Relaxed structures: amorphous Hf93Si7 oxide

A learned potential made each cell by melting and quenching, and DFT then relaxed it at 0 K.

A cell of the glass, with its volume free (Hf31O68Si3), relaxed in r2SCAN+rVV10:
102
Lattice="10.7883 0 0 0 10.7883 0 0 0 10.7883" pbc="T T T"
Hf 5.646 4.885 0.119
O 9.44 8.021 0.165
Hf 5.641 8.252 0.197
O 7.033 6.731 0.537
Si 10.024 1.263 0.734
O 5.301 3.024 0.725
Hf 1.924 4.625 0.821
O 3.692 7.923 0.901
O 5.802 0.596 1.172
O 1.078 8.818 1.205
O 0.665 1.113 1.49
O 3.125 10.561 1.543
Hf 4.099 1.584 1.603
Hf 7.076 2.25 1.644
O 7.382 4.248 1.696
O 9.375 6.023 1.666
O 0.329 4.046 1.805
O 8.913 1.512 1.858
O 5.216 5.681 1.98
Hf 10.063 8.025 2.061
O 2.871 3.126 2.2
O 5.649 8.582 2.238
O 2.541 5.757 2.272
Hf 7.191 6.111 2.548
Hf 1.381 10.368 2.471
Hf 4.032 7.196 2.782
O 8.2 7.988 2.921
O 5.599 2.31 3.145
O 10.302 9.735 3.18
Hf 10.261 4.965 3.308
O 6.861 0.138 3.616
O 0.098 6.905 3.559
O 2.635 8.191 3.852
Hf 6.802 8.982 3.932
Hf 2.81 4.067 4.014
O 8.386 5.453 4.022
O 5.859 7.06 4.1
Si 5.698 1.102 4.226
O 4.187 0.507 4.301
O 1.557 10.74 4.398
O 1.133 4.951 4.624
O 3.597 5.867 4.719
O 9.682 3.602 4.897
Hf 1.601 6.931 4.981
Hf 10.531 10.213 5.141
O 1.25 2.399 5.181
O 3.855 2.954 5.233
O 6.241 4.433 5.393
O 8.62 9.383 5.46
O 9.524 1.156 5.575
Hf 2.76 1.026 5.713
O 6.343 1.52 5.668
Si 10.509 2.491 5.767
O 0.383 8.418 5.846
O 5.974 9.461 5.764
Hf 8.217 4.77 5.915
Hf 5.358 6.183 5.928
O 7.356 6.626 6.353
Hf 7.682 0.14 6.69
O 9.864 5.857 6.707
Hf 5.442 3.057 6.801
O 3.154 9.88 6.769
O 0.858 0.248 6.876
Hf 8.981 7.776 6.926
O 1.73 6.714 7.131
O 7.622 3.31 7.223
O 3.691 1.746 7.343
O 4.505 7.43 7.291
O 10.541 2.965 7.354
O 4.729 4.898 7.438
Hf 4.939 9.385 7.467
Hf 1.477 8.954 7.674
O 7.659 9.183 7.767
O 6.045 0.282 7.935
O 2.357 4.303 7.88
Hf 0.508 4.977 8.042
O 10.267 9.033 8.112
O 8.847 0.86 8.205
Hf 3.356 6.097 8.632
Hf 0.182 0.978 8.771
O 5.461 2.698 8.828
O 8.595 7.206 8.826
Hf 3.313 2.803 9.001
Hf 8.411 3.015 9.087
O 2.509 7.969 9.139
O 9.725 4.645 9.27
O 1.521 10.299 9.275
O 1.488 2.274 9.417
Hf 8.769 9.311 9.573
O 4.574 9.588 9.658
O 7.342 4.611 9.828
O 4.983 6.603 9.835
Hf 5.745 0.808 9.895
O 1.317 5.62 9.869
O 3.609 4.499 10.247
O 9.979 2.321 10.272
O 3.783 1.304 10.37
O 7.418 1.869 10.405
Hf 8.779 6.045 10.41
O 6.99 9.663 10.381
O 9.942 10.714 10.524
Hf 2.655 9.33 10.65

A cell of the glass, with its volume free (Hf31O68Si3), relaxed in r2SCAN+rVV10:
102
Lattice="10.7698 0 0 0 10.7698 0 0 0 10.7698" pbc="T T T"
O 1.845 3.554 0.139
O 4.873 9.186 0.396
Si 3.261 2.819 0.52
O 8.599 6.29 0.502
Hf 3.228 7.717 0.529
Hf 0.63 9.618 0.611
Hf 0.442 2.023 0.764
O 6.85 0.546 0.866
O 0.147 7.508 0.885
O 9.234 1.476 1.042
O 4.605 6.32 0.978
O 10.149 3.894 1.148
Hf 0.762 5.418 1.114
O 2.685 1.516 1.323
Hf 6.567 6.122 1.312
O 4.331 3.573 1.543
O 9.414 9.661 1.5
Hf 6.203 2.375 1.59
O 7.137 4.196 1.609
O 7.103 8.104 1.67
O 2.265 9.259 1.752
O 2.304 6.503 1.983
Hf 9.216 7.693 1.953
Hf 6.111 9.805 1.95
O 0.597 0.401 2.245
O 1.798 4.09 2.636
Hf 8.875 4.013 2.707
Hf 2.812 0.122 2.823
Hf 3.597 5.294 2.827
Hf 9.194 0.596 2.884
O 10.405 5.658 2.855
O 5.136 1.132 2.956
O 7.683 2.21 2.97
O 8.051 6.159 3.036
O 4.425 9.422 2.998
O 5.533 5.839 3.18
O 10.267 2.593 3.45
O 7.409 10.404 3.482
O 10.112 8.172 3.703
Hf 1.222 3.209 4.295
O 3.266 6.774 4.326
O 2.3 1.499 4.413
O 2.205 9.722 4.494
Hf 6.824 6.024 4.705
Hf 10.02 6.235 4.716
O 9.894 0.113 4.781
Hf 6.29 0.828 4.805
O 3.127 4.307 4.811
Hf 4.09 8.559 4.807
O 8.552 4.607 4.937
O 5.984 7.944 5.102
Hf 0.316 9.287 5.1
O 5.983 4.21 5.216
O 7.956 1.936 5.426
O 4.556 10.577 5.414
O 0.641 4.825 5.462
O 8.467 7.205 5.457
O 0.645 7.372 5.666
Hf 2.273 6.142 5.991
O 7.223 10.352 6.177
Hf 2.833 0.463 6.254
Hf 4.325 3.671 6.324
O 5.673 2.042 6.513
Hf 7.458 3.576 6.535
O 3.17 8.071 6.531
Hf 8.991 0.697 6.636
Hf 7.381 8.385 6.592
O 10.5 2.081 6.709
O 9.54 9.276 6.754
O 6.742 6.191 6.885
O 1.215 10.113 6.865
O 3.075 2.264 6.964
O 3.808 5.464 7.161
O 8.836 4.58 7.816
O 1.466 6.799 7.911
O 7.912 2.056 7.994
O 5.739 4.053 7.951
O 3.538 10.335 8.028
Hf 10.487 3.42 8.12
O 6.014 8.298 8.069
O 1.523 4.284 8.176
Hf 2.063 8.765 8.205
Hf 5.313 6.28 8.302
Si 9.592 9.103 8.397
O 8.573 7.819 8.517
Hf 5.643 2.13 8.739
O 8.931 10.538 8.751
Si 1.323 5.651 9.02
O 6.235 0.262 9.119
O 3.946 7.594 9.184
O 0.152 8.81 9.174
Hf 4.928 9.528 9.198
Hf 8.534 5.985 9.332
O 10.568 5.44 9.633
O 9.971 2.462 9.701
O 6.566 5.92 9.85
Hf 8.267 1.262 10.044
O 4.123 2.336 10.008
O 2.338 9.148 10.131
O 0.663 0.513 10.333
O 6.818 2.67 10.301
O 2.138 6.091 10.329
